Relaxed crystal structures

Th2IrAu (R-3m), relaxed in r2SCAN:
{"group": "R-3m", "cell": {"a": 4.12, "c": 21.875}, "sites": [["Th", "6c", 0, 0, 0.2597], ["Ir", "3a", 0, 0, 0], ["Au", "3b", 0, 0, 0.5]]}

Th2IrAu (Fm-3m), relaxed in r2SCAN:
{"group": "Fm-3m", "cell": {"a": 7.281}, "sites": [["Th", "8c", 0.25, 0.25, 0.25], ["Ir", "4a", 0, 0, 0], ["Au", "4b", 0.5, 0.5, 0.5]]}

Th2CN (R-3m), relaxed in LDA:
{"group": "R-3m", "cell": {"a": 3.693, "c": 17.906}, "sites": [["Th", "6c", 0, 0, 0.2492], ["C", "3a", 0, 0, 0], ["N", "3b", 0, 0, 0.5]]}
